Relaxed structures from a DFT study of these cases:
- a Si dangling bond (backed by two N and one O) with As in place of the Si near the interface of SiO2 on Si3N4
- a Si dangling bond (backed by two N and one O) near the interface of SiO2 on Si3N4

They can include metastable forms and reference structures, such as a clean host or a free molecule. Learned potentials proposed many of the starting structures, and made any amorphous part.

A periodic cell (AsH10N81O75Si96), relaxed in r2SCAN:
263
Lattice="11.3 0 0 0 11.3 0 0.0291 0.0511 25.4063" pbc="T T T"
O 6.3 10.147 0.135
Si 6.874 8.629 0.241
N 1.798 6.476 0.338
Si 3.214 9.733 0.305
O 10.53 10.595 0.302
As 9.59 2.19 0.359
O 9.006 5.898 0.361
N 10.718 7.869 0.417
O 4.995 5.927 0.784
N 4.189 8.368 0.809
N 1.676 9.267 0.871
O 11.066 3.01 0.998
Si 1.122 2.047 1.073
Si 6.122 4.801 1.078
N 3.775 11.149 1.084
N 8.292 3.06 1.275
Si 3.472 3.828 1.318
Si 5.508 10.917 1.28
Si 10.013 6.622 1.404
N 6.257 1.047 1.613
O 2.551 2.536 1.662
N 5.083 3.518 1.718
N 9.202 0.767 1.828
N 6.63 7.965 1.825
Si 10.613 11.12 1.879
N 11.211 5.521 1.996
Si 1.533 6.137 1.96
Si 7.776 1.578 2.08
N 0.654 0.892 2.216
N 2.718 4.963 2.333
N 7.125 5.277 2.413
Si 5.033 8.418 2.371
Si 1.308 9.19 2.57
Si 5.516 2.164 2.72
Si 8.053 3.886 2.786
N 10.986 9.762 2.845
N 5.206 10.057 2.798
Si 7.399 6.922 2.947
N 9.153 7.108 2.896
Si 3.756 11.023 2.881
H 10.272 9.049 2.95
N 1.487 7.543 3.074
N 7.078 2.554 3.402
Si 10.985 4.61 3.437
H 3.613 6.903 3.472
N 2.383 10.186 3.505
N 4.304 1.27 3.631
N 0.884 3.424 3.74
N 9.498 3.84 3.724
N 4.408 7.485 3.685
Si 0.699 1.694 3.83
Si 2.388 4.242 3.85
H 9.707 1.83 4.067
N 10.457 1.278 4.451
Si 9.662 6.713 4.534
N 11.166 5.99 4.635
N 6.828 7.368 4.579
N 2.423 5.668 4.734
Si 1.344 6.915 4.723
N 1.952 1.138 4.905
N 3.436 3.52 4.994
Si 3.521 1.857 5.107
N 8.445 5.543 5.113
Si 1.891 10.71 5.093
H 7.406 2.456 5.205
Si 5.244 7.201 5.157
Si 9.035 4.005 5.446
N 0.325 10.397 5.668
Si 10.278 0.298 5.779
N 9.269 7.769 5.849
Si 7.789 6.831 5.923
N 8.063 2.698 5.957
Si 3.311 4.982 5.964
N 4.871 5.657 6.024
N 1.849 7.694 6.214
N 3.073 10.134 6.232
N 8.917 10.67 6.275
H 10.87 4.966 6.355
H 5.555 10.669 6.407
N 10.186 4.274 6.641
N 5.066 8.267 6.557
N 4.174 1.526 6.685
Si 3.354 8.515 6.797
Si 9.294 9.072 6.897
Si 4.285 11.121 6.964
N 10.739 0.842 7.31
N 2.279 5.16 7.376
Si 5.796 5.26 7.436
N 7.009 6.543 7.402
Si 0.362 10.628 7.374
Si 7.471 2.477 7.549
N 6.065 3.532 7.651
Si 1.825 6.785 7.743
N 7.698 9.15 7.754
Si 7.984 10.886 7.753
N 6.799 0.858 7.919
Si 6.331 8.125 7.858
N 10.761 9.278 7.953
N 1.635 0.195 8.149
Si 4.675 2.54 8.09
Si 10.256 3.782 8.239
N 0.59 3.145 8.274
N 3.165 7.68 8.327
Si 0.533 1.482 8.411
N 8.929 2.704 8.506
Si 1.959 4.053 8.635
N 4.221 10.831 8.694
N 3.269 3.079 8.888
N 4.905 5.533 8.854
N 0.582 6.943 8.948
Si 5.666 0.36 9.238
N 8.881 11.161 9.194
Si 0.238 8.598 9.306
Si 4.296 7.006 9.445
Si 2.6 10.954 9.438
N 5.617 8.137 9.47
Si 9.406 1.46 9.598
N 10.22 4.846 9.585
H 5.274 4.972 9.615
N 5.101 1.849 9.713
N 1.696 9.536 9.876
N 11.09 1.262 9.976
H 9.36 4.835 10.115
N 1.704 4.818 10.171
Si 0.242 5.729 10.207
N 6.47 10.639 10.303
Si 3.572 2.287 10.424
N 2.419 0.981 10.675
Si 8.055 11.171 10.683
Si 5.864 9.132 10.848
N 10.898 8.681 10.896
N 8.437 1.574 10.993
N 3.857 6.489 11.039
H 8.789 7.044 11.048
Si 0.652 0.856 11.379
Si 2.922 5.013 11.358
Si 1.17 9.207 11.473
N 3.673 3.471 11.717
N 11.159 6.243 11.844
Si 9.968 7.536 11.773
O 7.036 8.735 11.939
N 4.46 9.177 11.915
N 8.705 10.748 12.241
Si 3.759 7.637 12.321
N 0.945 10.671 12.286
N 2.029 8.005 12.409
Si 9.082 1.163 12.503
N 10.783 1.593 12.605
O 2.226 5.405 12.788
O 5.617 4.741 12.931
Si 1.144 6.604 12.941
Si 7.432 9.935 13.009
N 6.085 11.065 13.041
Si 4.537 3.539 13.257
N 9.618 8.161 13.33
Si 4.604 10.249 13.319
H 10.184 8.983 13.521
O 3.257 11.134 13.534
O 5.418 2.246 13.603
O 8.05 1.625 13.696
N 4.657 7.052 13.756
Si 1.696 10.745 13.812
Si 6.014 5.964 13.916
O 7.464 6.751 13.903
Si 6.511 1.142 13.971
Si 0.121 1.89 14.139
O 1.22 3.066 14.174
O 0.829 6.87 14.523
Si 8.418 7.944 14.531
O 0.903 0.558 14.64
O 3.615 3.75 14.624
O 1.519 9.419 14.688
N 7.568 9.442 14.659
N 4.842 9.547 14.904
O 10.277 2.22 15.212
Si 4.515 7.917 15.248
O 6.195 5.16 15.327
Si 2.258 3.286 15.415
O 6.387 0.528 15.485
Si 1.528 8.009 15.463
Si 6.281 10.187 15.641
O 3.048 7.616 15.838
O 9.124 7.769 15.973
O 2.436 1.867 16.24
O 5.636 7.404 16.333
O 1.525 4.352 16.45
Si 6.332 5.972 16.716
Si 10.249 2.001 16.807
O 10.501 5.779 16.824
O 0.813 8.227 16.888
O 8.752 1.556 17.148
Si 9.307 6.785 17.239
O 0.087 0.959 17.263
O 7.827 6.098 17.337
O 6.154 9.952 17.252
Si 1.695 0.892 17.365
Si 0.217 4.662 17.406
O 1.973 10.568 17.475
O 10.592 3.36 17.581
O 5.469 5.138 17.758
Si 1.217 9.25 18.096
O 4.681 2.793 18.375
Si 7.974 1.789 18.536
O 7.278 3.253 18.586
Si 5.833 10.769 18.621
O 6.837 0.701 18.703
O 2.258 1.571 18.73
Si 5.8 3.91 18.739
O 9.678 7.5 18.662
O 11.092 9.708 18.727
O 4.377 0.161 18.763
O 0.613 5.12 18.892
Si 3.824 1.643 19.133
O 2.092 8.399 19.194
Si 9.984 8.844 19.539
O 9.058 1.494 19.692
O 8.563 9.573 19.765
O 6.033 9.838 19.939
O 5.735 4.608 20.189
O 3.833 6.554 20.208
Si 0.739 4.979 20.496
Si 2.506 7.47 20.479
O 3.917 2.108 20.678
O 1.831 3.807 20.727
O 1.314 6.443 20.941
Si 7.375 9.84 20.853
O 10.614 8.744 21.045
Si 4.833 5.606 21.088
Si 8.973 0.989 21.227
O 10.644 4.553 21.274
Si 3.124 3.238 21.517
O 7.672 11.324 21.488
O 10.248 0.067 21.594
O 2.89 8.458 21.717
O 8.95 2.409 22.018
O 3.982 4.54 21.976
O 5.791 6.532 21.979
O 7.277 8.708 22.009
Si 10.844 9.961 22.126
Si 10.03 3.554 22.438
O 1.122 10.267 22.36
O 2.645 2.454 22.823
Si 6.81 7.403 22.873
O 11.266 2.682 22.987
Si 2.191 9.208 22.958
O 8.096 6.487 23.269
O 10.124 9.466 23.483
Si 1.387 2.941 23.68
O 9.318 4.317 23.69
O 1.436 4.623 23.738
O 1.273 8.147 23.781
O 3.675 6.547 23.994
O 3.223 9.829 24.057
Si 8.326 5.369 24.432
N 6.114 7.786 24.391
Si 2.534 5.506 24.569
O 1.441 1.889 24.912
O 6.917 4.763 25.01
Si 4.701 7.17 25.127
Si 9.965 9.277 25.077
O 3.345 4.236 25.174
O 8.445 8.896 25.347
Si 1.074 7.993 25.375

A periodic cell (AsH10N81O75Si96, charge -1, net moment 1 μB), relaxed in r2SCAN:
263
Lattice="11.3 0 0 0 11.3 0 0.0291 0.0511 25.4063" pbc="T T T"
O 6.316 10.15 0.126
Si 6.886 8.631 0.239
N 1.813 6.483 0.334
Si 3.228 9.74 0.297
O 10.538 10.6 0.3
As 9.605 2.195 0.361
O 9.012 5.913 0.36
N 10.732 7.872 0.414
O 5.005 5.933 0.785
N 4.202 8.375 0.805
N 1.689 9.276 0.861
O 11.083 3.018 0.991
Si 1.135 2.051 1.073
Si 6.133 4.809 1.083
N 3.793 11.157 1.07
N 8.31 3.07 1.274
Si 3.486 3.833 1.312
Si 5.525 10.925 1.271
Si 10.027 6.628 1.406
N 6.275 1.055 1.601
O 2.568 2.538 1.65
N 5.097 3.524 1.713
N 9.216 0.775 1.826
N 6.645 7.969 1.822
Si 10.626 11.126 1.88
N 11.226 5.526 1.989
Si 1.547 6.145 1.958
Si 7.792 1.588 2.079
N 0.667 0.898 2.213
N 2.729 4.966 2.323
N 7.139 5.284 2.414
Si 5.048 8.426 2.371
Si 1.325 9.198 2.565
Si 5.532 2.169 2.713
Si 8.071 3.893 2.79
N 11.002 9.766 2.837
N 5.223 10.067 2.786
N 9.17 7.114 2.893
Si 3.771 11.034 2.871
Si 7.416 6.93 2.95
H 10.287 9.056 2.96
N 1.505 7.551 3.066
N 7.091 2.562 3.396
Si 11.004 4.616 3.435
H 3.636 6.909 3.48
N 2.399 10.198 3.489
N 4.321 1.277 3.614
N 0.903 3.43 3.729
N 9.517 3.847 3.72
N 4.431 7.495 3.686
Si 0.717 1.699 3.835
Si 2.406 4.249 3.845
H 9.728 1.844 4.1
N 10.48 1.278 4.459
Si 9.684 6.716 4.535
N 11.189 5.995 4.624
N 6.852 7.376 4.575
N 2.448 5.678 4.721
Si 1.368 6.924 4.722
N 1.98 1.146 4.89
N 3.46 3.53 4.979
Si 3.545 1.867 5.099
N 8.466 5.547 5.11
Si 1.917 10.718 5.091
H 7.439 2.449 5.218
Si 5.269 7.213 5.163
Si 9.062 4.01 5.451
N 0.357 10.404 5.663
Si 10.314 0.307 5.802
N 9.295 7.772 5.843
Si 7.815 6.841 5.923
N 8.111 2.69 5.954
Si 3.335 4.992 5.958
N 4.897 5.666 6.015
N 1.874 7.703 6.205
N 3.116 10.136 6.197
H 5.608 10.701 6.261
N 8.958 10.666 6.281
H 10.898 4.971 6.37
N 10.215 4.273 6.64
N 5.098 8.281 6.553
N 4.222 1.53 6.653
Si 3.382 8.526 6.794
Si 9.335 9.071 6.904
Si 4.361 11.116 6.897
N 10.776 0.835 7.334
N 2.299 5.162 7.358
Si 5.829 5.261 7.428
N 7.032 6.551 7.396
Si 0.399 10.627 7.378
Si 7.52 2.467 7.554
N 6.114 3.538 7.619
Si 1.846 6.786 7.736
N 7.736 9.148 7.758
Si 8.041 10.886 7.771
N 6.849 0.843 7.886
Si 6.359 8.135 7.866
N 10.8 9.269 7.941
N 1.673 0.179 8.142
Si 4.719 2.548 8.062
N 0.636 3.125 8.244
Si 10.3 3.753 8.234
N 3.194 7.674 8.309
Si 0.569 1.461 8.467
N 8.972 2.682 8.513
Si 1.992 4.042 8.619
N 4.301 10.788 8.605
N 4.936 5.534 8.842
N 3.324 3.098 8.865
N 0.6 6.944 8.93
Si 5.702 0.349 9.194
N 8.919 11.155 9.222
Si 0.282 8.604 9.306
Si 4.316 7.001 9.439
Si 2.677 10.932 9.408
N 5.633 8.133 9.47
N 10.242 4.843 9.559
H 5.274 4.951 9.6
Si 9.45 1.459 9.653
N 5.174 1.856 9.652
N 1.739 9.52 9.865
N 11.132 1.3 10.03
N 1.72 4.823 10.141
H 9.408 4.768 10.124
Si 0.256 5.73 10.184
N 6.473 10.635 10.292
Si 3.639 2.248 10.387
N 2.616 0.894 10.591
Si 8.051 11.174 10.691
Si 5.848 9.14 10.847
N 10.911 8.706 10.88
N 8.397 1.574 10.991
N 3.858 6.488 11.025
H 8.798 7.075 11.001
Si 2.926 5.001 11.335
Si 0.736 1.079 11.517
Si 1.169 9.277 11.468
N 3.685 3.464 11.684
Si 9.974 7.559 11.74
N 11.157 6.256 11.811
N 4.435 9.179 11.905
O 6.998 8.73 11.953
Si 3.735 7.639 12.303
N 0.928 10.731 12.279
N 8.637 10.762 12.269
N 2.018 8.03 12.407
Si 8.975 1.187 12.545
N 10.597 1.627 12.692
O 2.22 5.417 12.757
Si 1.136 6.619 12.913
O 5.594 4.71 12.953
Si 7.373 9.942 13.015
N 6.02 11.059 13.053
Si 4.474 3.532 13.256
N 9.597 8.167 13.303
Si 4.543 10.244 13.32
H 10.136 9.011 13.483
O 3.217 11.134 13.584
O 7.916 1.66 13.713
O 5.292 2.216 13.654
N 4.636 7.04 13.745
Si 1.633 10.794 13.811
Si 5.99 5.952 13.911
O 7.444 6.735 13.891
Si 6.41 1.134 13.995
Si 0.033 1.93 14.149
O 1.117 3.13 14.223
O 0.793 6.876 14.495
Si 8.396 7.939 14.501
O 3.543 3.782 14.616
O 0.847 0.604 14.659
N 7.527 9.426 14.661
O 1.435 9.454 14.689
N 4.801 9.53 14.906
Si 4.471 7.903 15.232
O 10.237 2.269 15.284
O 6.174 5.167 15.336
Si 2.195 3.31 15.418
Si 1.476 8.031 15.428
O 6.317 0.505 15.509
Si 6.237 10.162 15.642
O 2.994 7.623 15.804
O 9.104 7.75 15.946
O 2.401 1.891 16.248
O 5.569 7.397 16.348
O 1.497 4.367 16.499
Si 6.291 5.98 16.72
O 10.444 5.754 16.845
Si 10.233 2.009 16.856
O 0.783 8.223 16.877
O 8.738 1.541 17.19
Si 9.269 6.789 17.229
O 0.064 0.952 17.301
O 6.132 9.932 17.263
Si 1.672 0.894 17.355
Si 0.182 4.663 17.437
O 7.779 6.129 17.356
O 1.96 10.568 17.464
O 10.584 3.348 17.673
O 5.441 5.129 17.762
Si 1.202 9.248 18.074
O 4.669 2.778 18.373
Si 7.95 1.782 18.561
O 7.257 3.248 18.602
O 9.648 7.519 18.648
Si 5.816 10.755 18.626
O 6.815 0.69 18.73
O 2.245 1.556 18.731
Si 5.779 3.903 18.738
O 11.085 9.713 18.725
O 4.361 0.146 18.778
O 0.58 5.168 18.914
Si 3.807 1.632 19.129
O 2.074 8.396 19.184
Si 9.972 8.854 19.529
O 9.028 1.502 19.727
O 8.558 9.596 19.77
O 6.022 9.83 19.952
O 5.715 4.603 20.19
O 3.826 6.563 20.205
Si 0.726 4.995 20.508
Si 2.498 7.479 20.472
O 3.901 2.112 20.672
O 1.814 3.814 20.724
Si 7.368 9.841 20.858
O 1.317 6.452 20.965
O 10.602 8.748 21.038
Si 4.822 5.61 21.084
Si 8.957 0.988 21.254
O 10.635 4.561 21.294
Si 3.111 3.245 21.507
O 7.659 11.319 21.516
O 10.238 0.069 21.61
O 2.892 8.472 21.704
O 3.963 4.549 21.972
O 5.788 6.528 21.977
O 7.283 8.7 22.006
O 8.944 2.406 22.052
Si 10.84 9.958 22.123
O 1.119 10.268 22.353
Si 10.03 3.554 22.453
O 2.643 2.458 22.817
Si 6.813 7.397 22.87
O 11.27 2.684 22.992
Si 2.195 9.214 22.95
O 8.098 6.478 23.262
O 10.133 9.46 23.483
Si 1.391 2.944 23.683
O 9.329 4.319 23.708
O 1.44 4.625 23.744
O 1.284 8.149 23.775
O 3.686 6.551 23.991
O 3.23 9.834 24.047
Si 8.333 5.375 24.439
N 6.124 7.786 24.388
Si 2.545 5.51 24.567
O 1.45 1.887 24.91
O 6.924 4.769 25.013
Si 4.71 7.174 25.128
Si 9.977 9.279 25.079
O 3.361 4.24 25.166
O 8.457 8.895 25.344
Si 1.088 7.999 25.371

A periodic cell (AsH10N81O75Si96, charge -1, net moment 1 μB), relaxed in r2SCAN:
263
Lattice="11.3 0 0 0 11.3 0 0.0291 0.0511 25.4063" pbc="T T T"
As 9.657 2.486 0.127
O 6.318 10.129 0.15
Si 6.843 8.599 0.242
O 9.075 5.842 0.332
N 1.774 6.486 0.329
Si 3.216 9.732 0.306
N 10.698 7.894 0.435
O 10.27 10.631 0.443
O 5.011 5.894 0.727
N 4.161 8.348 0.828
N 1.657 9.295 0.843
O 11.183 3.227 0.858
Si 1.025 2.061 1.052
Si 6.118 4.763 1.056
N 3.794 11.143 1.072
Si 3.433 3.772 1.309
Si 5.535 10.924 1.287
N 8.456 2.82 1.414
Si 10.014 6.624 1.41
N 6.272 1.056 1.593
O 2.495 2.486 1.641
N 5.06 3.497 1.683
N 6.609 7.918 1.82
N 11.222 5.569 2.027
Si 1.547 6.144 1.958
Si 10.396 11.102 2.038
N 0.422 0.995 2.237
Si 7.832 1.384 2.22
N 2.718 4.946 2.317
N 7.153 5.214 2.371
Si 5.032 8.418 2.379
N 8.893 0.218 2.585
Si 1.315 9.204 2.555
Si 5.541 2.16 2.692
Si 8.069 3.796 2.777
N 5.21 10.055 2.796
Si 7.389 6.864 2.932
N 9.132 7.079 2.896
N 11.033 9.739 2.884
Si 3.769 11.037 2.868
N 1.539 7.554 3.066
H 10.322 9.049 3.09
N 7.053 2.541 3.43
Si 10.98 4.64 3.445
H 3.54 7.012 3.499
N 2.381 10.225 3.481
N 4.301 1.28 3.616
N 9.502 3.885 3.725
N 4.402 7.494 3.696
N 0.881 3.468 3.758
Si 2.388 4.26 3.845
H 9.684 1.228 3.855
Si 0.626 1.752 3.851
Si 9.648 6.711 4.54
N 10.418 1.404 4.567
N 6.815 7.316 4.569
N 2.426 5.685 4.733
N 11.168 6.029 4.651
Si 1.347 6.935 4.713
N 1.927 1.169 4.892
N 3.434 3.532 4.992
Si 3.509 1.867 5.081
Si 1.876 10.741 5.07
H 7.402 2.462 5.193
N 8.465 5.534 5.161
Si 5.237 7.193 5.156
Si 9.053 3.976 5.431
N 0.33 10.399 5.689
Si 10.286 0.32 5.805
N 9.242 7.787 5.845
Si 7.78 6.821 5.927
N 8.041 2.714 5.966
Si 3.304 4.986 5.96
N 4.86 5.663 6.041
N 1.856 7.707 6.213
N 3.072 10.153 6.213
H 10.904 4.926 6.332
N 8.925 10.684 6.296
H 5.557 10.684 6.409
N 10.22 4.236 6.624
N 5.067 8.276 6.553
N 4.164 1.538 6.678
Si 3.353 8.534 6.784
Si 9.287 9.081 6.896
Si 4.28 11.135 6.95
N 10.744 0.839 7.345
N 2.274 5.169 7.379
Si 5.789 5.267 7.445
N 6.998 6.553 7.413
Si 0.368 10.626 7.385
Si 7.468 2.49 7.546
N 6.059 3.542 7.671
Si 1.829 6.797 7.736
N 7.692 9.164 7.766
Si 7.985 10.896 7.755
N 6.8 0.867 7.928
Si 6.326 8.137 7.852
N 10.76 9.279 7.967
Si 4.672 2.543 8.081
N 1.643 0.194 8.163
Si 10.264 3.78 8.227
N 0.598 3.143 8.298
N 3.166 7.697 8.324
Si 0.545 1.48 8.427
N 8.929 2.713 8.514
Si 1.962 4.061 8.636
N 4.225 10.834 8.689
N 3.271 3.087 8.892
N 4.897 5.542 8.864
N 0.594 6.951 8.957
Si 5.667 0.366 9.233
N 8.879 11.169 9.204
Si 0.242 8.603 9.31
Si 4.291 7.02 9.442
Si 2.612 10.955 9.441
N 5.613 8.149 9.473
Si 9.41 1.466 9.597
N 10.227 4.852 9.576
H 5.266 4.983 9.625
N 5.099 1.851 9.714
N 1.704 9.54 9.889
N 11.094 1.262 9.991
H 9.356 4.86 10.085
N 1.708 4.823 10.178
Si 0.246 5.733 10.205
N 6.464 10.652 10.315
Si 3.576 2.293 10.421
N 2.427 0.984 10.687
Si 8.051 11.183 10.685
Si 5.862 9.141 10.846
N 10.905 8.686 10.907
N 8.443 1.582 11.002
N 3.857 6.5 11.043
H 8.793 7.051 11.061
Si 0.663 0.857 11.383
Si 2.927 5.022 11.358
Si 1.176 9.21 11.48
N 3.687 3.482 11.716
N 11.164 6.245 11.849
Si 9.977 7.541 11.78
O 7.03 8.737 11.944
N 4.459 9.185 11.923
N 8.704 10.749 12.242
Si 3.762 7.643 12.324
N 0.952 10.673 12.298
N 2.034 8.011 12.422
Si 9.089 1.161 12.505
N 10.787 1.587 12.614
O 2.233 5.41 12.794
O 5.639 4.751 12.929
Si 1.149 6.607 12.945
Si 7.432 9.938 13.008
N 6.087 11.069 13.051
Si 4.558 3.547 13.245
N 9.629 8.166 13.34
Si 4.604 10.255 13.324
H 10.188 8.996 13.521
O 5.442 2.256 13.596
O 3.26 11.145 13.553
O 8.066 1.618 13.712
N 4.665 7.055 13.761
Si 1.698 10.748 13.823
Si 6.026 5.972 13.919
O 7.476 6.761 13.914
Si 6.522 1.145 13.975
Si 0.136 1.889 14.137
O 1.268 3.035 14.13
O 0.834 6.872 14.53
Si 8.429 7.956 14.54
O 3.642 3.753 14.618
O 0.892 0.548 14.659
O 1.531 9.421 14.699
N 7.572 9.449 14.661
N 4.843 9.548 14.907
O 10.319 2.276 15.22
O 6.209 5.165 15.329
Si 4.52 7.918 15.252
Si 2.279 3.28 15.387
O 6.386 0.534 15.491
Si 1.533 8.011 15.471
Si 6.282 10.19 15.639
O 3.054 7.614 15.845
O 9.128 7.788 15.988
O 2.443 1.873 16.237
O 5.641 7.404 16.338
O 1.526 4.36 16.389
Si 6.344 5.975 16.72
Si 10.27 2.034 16.811
O 10.505 5.79 16.817
O 0.817 8.235 16.895
O 8.763 1.601 17.123
O 6.153 9.949 17.247
O 0.092 0.974 17.267
O 7.838 6.108 17.342
Si 9.318 6.797 17.25
Si 1.701 0.901 17.367
Si 0.246 4.683 17.375
O 1.969 10.577 17.481
O 10.626 3.382 17.6
O 5.485 5.135 17.759
Si 1.225 9.254 18.108
O 4.691 2.8 18.389
Si 7.989 1.792 18.521
O 7.291 3.255 18.599
Si 5.838 10.778 18.611
O 6.847 0.707 18.662
O 2.268 1.582 18.729
O 9.694 7.5 18.678
O 4.383 0.172 18.752
Si 5.814 3.914 18.751
O 0.716 5.158 18.83
O 11.106 9.698 18.761
Si 3.831 1.65 19.143
O 2.12 8.408 19.189
Si 9.989 8.841 19.574
O 9.083 1.46 19.655
O 8.56 9.564 19.768
O 6.035 9.857 19.931
O 5.751 4.617 20.194
O 3.838 6.545 20.204
Si 0.791 4.984 20.437
Si 2.522 7.475 20.479
O 3.929 2.097 20.691
O 1.887 3.822 20.683
O 1.321 6.453 20.918
Si 7.373 9.854 20.854
O 10.676 4.529 21.133
Si 4.84 5.607 21.096
O 10.591 8.752 21.091
Si 8.99 0.995 21.206
O 7.676 0.046 21.465
Si 3.136 3.236 21.529
O 10.255 0.073 21.594
O 2.899 8.457 21.716
O 8.959 2.434 21.95
O 4.007 4.529 21.984
O 5.789 6.552 21.967
O 7.247 8.742 22.016
Si 10.849 9.978 22.167
Si 10.046 3.589 22.337
O 1.137 10.268 22.346
O 2.626 2.456 22.821
O 11.264 2.714 22.923
Si 6.771 7.441 22.89
Si 2.193 9.202 22.962
O 8.056 6.561 23.314
O 9.317 4.479 23.459
O 10.159 9.546 23.552
Si 1.36 2.93 23.689
O 1.417 4.62 23.713
O 1.257 8.148 23.77
O 3.639 6.531 23.987
O 3.234 9.812 24.052
Si 8.35 5.383 24.4
N 6.038 7.812 24.378
Si 2.496 5.497 24.572
O 1.388 1.83 24.887
O 6.992 4.687 25.022
Si 4.659 7.161 25.126
Si 9.9 9.299 25.137
O 3.295 4.217 25.172
O 8.402 8.769 25.256
Si 1.047 8.009 25.37
